Relaxed surfaces of In7Ga8Al16IrO48 (P1)

Miller indices refer to the conventional cell with roughly a = 9.2 Å, b = 9.3 Å, c = 11.7 Å, alpha = 89.9°, beta = 62.3°, gamma = 89.9°. A slab's termination, or an adsorbate's site, needn't be the most stable one. Unless it was free, the lattice is the bulk crystal's, which may come from another functional.

A (101) slab (32 Al, 16 Ga, 14 In, 2 Ir and 96 O atoms), relaxed in r2SCAN with the first 80 atoms held:
160
Lattice="8.9457 0 0 0.0204 10.8224 0 0 0 31.6508" pbc="T T F"
Al 7.422 1.753 11.697
Al 8.868 4.482 11.675
Al 7.411 7.237 11.658
Al 0.019 9.876 11.699
O 8.622 6.133 12.25
O 8.676 0.691 12.304
O 7.649 3.403 12.291
O 7.691 8.849 12.296
O 1.457 4.221 12.446
O 2.828 1.336 12.478
O 5.884 1.612 12.503
O 4.523 4.092 12.476
O 2.813 6.892 12.5
O 5.89 7.083 12.485
O 4.4 9.423 12.507
O 1.545 9.672 12.534
Ga 1.26 0.439 13.633
In 4.532 0.468 13.572
In 2.83 3.187 13.584
Ga 6.13 3.185 13.611
Ir 1.315 5.917 13.571
In 4.573 5.956 13.584
Ga 6.146 8.585 13.649
Ga 2.818 8.669 13.553
O 1.256 2.117 14.513
O 6.168 4.877 14.471
O 1.453 7.76 14.549
O 6.166 10.265 14.471
O 4.535 2.414 14.686
O 2.888 5.158 14.681
O 4.477 7.888 14.657
O 2.864 10.435 14.669
O 7.421 2.157 14.823
O 8.907 4.831 14.792
O 7.502 7.583 14.805
O 8.923 10.3 14.841
Al 7.421 0.399 15.192
Al 8.907 3.078 15.183
Al 7.471 5.822 15.169
Al 0.034 8.54 15.197
Al 4.411 2.419 16.475
Al 2.964 5.141 16.483
Al 4.407 7.849 16.454
Al 2.966 10.52 16.466
O 4.413 0.655 16.83
O 2.942 3.376 16.832
O 4.44 6.084 16.829
O 2.966 8.788 16.905
O 7.299 0.393 16.981
O 0.059 3.104 16.973
O 7.325 5.822 16.965
O 0.074 8.513 16.994
O 1.675 0.667 17.181
O 5.69 3.381 17.178
O 1.677 6.086 17.176
O 5.713 8.779 17.174
Ga 1.654 2.338 18.06
In 7.286 2.319 18.081
In 0.084 5.026 18.075
Ga 5.712 5.057 18.052
In 7.299 7.722 18.111
Ga 1.671 7.759 18.064
In 0.094 10.431 18.093
Ga 5.721 10.452 18.056
O 5.948 1.186 19.168
O 0.053 1.46 19.191
O 1.402 3.888 19.181
O 7.306 4.173 19.183
O 5.948 6.587 19.203
O 0.094 6.858 19.212
O 1.421 9.306 19.202
O 7.33 9.562 19.214
O 3.194 2.122 19.401
O 4.156 4.807 19.367
O 3.204 7.513 19.381
O 4.186 10.229 19.385
Al 4.428 1.04 19.995
Al 2.924 3.758 20
Al 4.408 6.426 20.014
Al 2.96 9.149 19.99
O 7.383 3.494 7.625
O 8.874 6.203 7.628
O 8.853 0.778 7.65
O 2.882 0.986 7.71
O 4.416 3.695 7.714
O 2.879 6.394 7.722
O 7.388 8.921 7.667
O 4.455 9.106 7.723
O 5.592 0.992 8.02
O 1.712 3.697 7.997
O 5.585 6.411 8.005
O 1.738 9.109 7.973
Al 3.078 2.673 8.226
Al 4.222 5.382 8.24
Al 3.107 8.086 8.204
Al 4.241 10.791 8.228
Ga 1.316 0.013 8.506
Ga 5.983 2.728 8.494
Ga 1.312 5.422 8.516
Ga 6.006 8.13 8.551
In 8.943 2.605 8.703
In 7.305 5.318 8.689
In 0.027 8.025 8.686
In 7.32 10.722 8.756
O 1.329 1.355 9.877
O 7.307 1.675 9.95
O 5.977 4.062 9.865
O 8.951 4.386 9.921
O 1.308 6.752 9.895
O 7.293 7.099 9.914
O 5.983 9.458 9.938
O 0.076 9.783 9.944
O 3.666 2.602 10.001
O 3.637 5.316 10.022
O 3.659 8.007 9.986
O 3.653 10.711 9.997
Al 2.805 1.26 10.734
Al 4.508 3.969 10.736
Al 2.787 6.691 10.743
Al 4.48 9.362 10.759
Al 0.06 1.497 20.923
Al 7.368 4.292 20.933
Al 7.318 9.637 20.949
Al 0.154 6.958 20.961
O 8.061 0.23 21.668
O 4.552 1.142 21.746
O 1.537 1.175 21.735
O 8.292 2.961 21.673
O 8.206 5.635 21.693
O 8.237 8.332 21.68
O 2.815 3.947 21.751
O 5.892 4.143 21.786
O 4.473 6.473 21.768
O 1.623 6.799 21.833
O 2.896 9.219 21.752
O 5.842 9.54 21.798
Ir 1.369 2.905 22.799
In 2.877 0.178 23.021
In 4.5 2.941 22.954
Ga 2.907 5.64 23.016
In 4.52 8.293 22.959
Ga 5.84 0.104 23.144
Ga 5.827 5.512 23.125
Ga 1.595 8.136 23.206
Al 8.769 0.084 23.407
Al 7.617 8.251 23.45
Al 7.628 2.845 23.491
Al 8.828 5.561 23.484
O 6.247 7.225 23.647
O 6.22 1.852 23.679
O 1.193 9.869 23.709
O 1.377 4.741 23.751
O 8.944 1.763 23.917
O 2.82 2.138 23.873
O 4.357 4.799 23.933
O 7.416 9.943 23.942
O 7.457 4.541 23.96
O 3.002 7.294 24.001
O 8.953 7.257 23.988
O 4.476 10.138 24.048
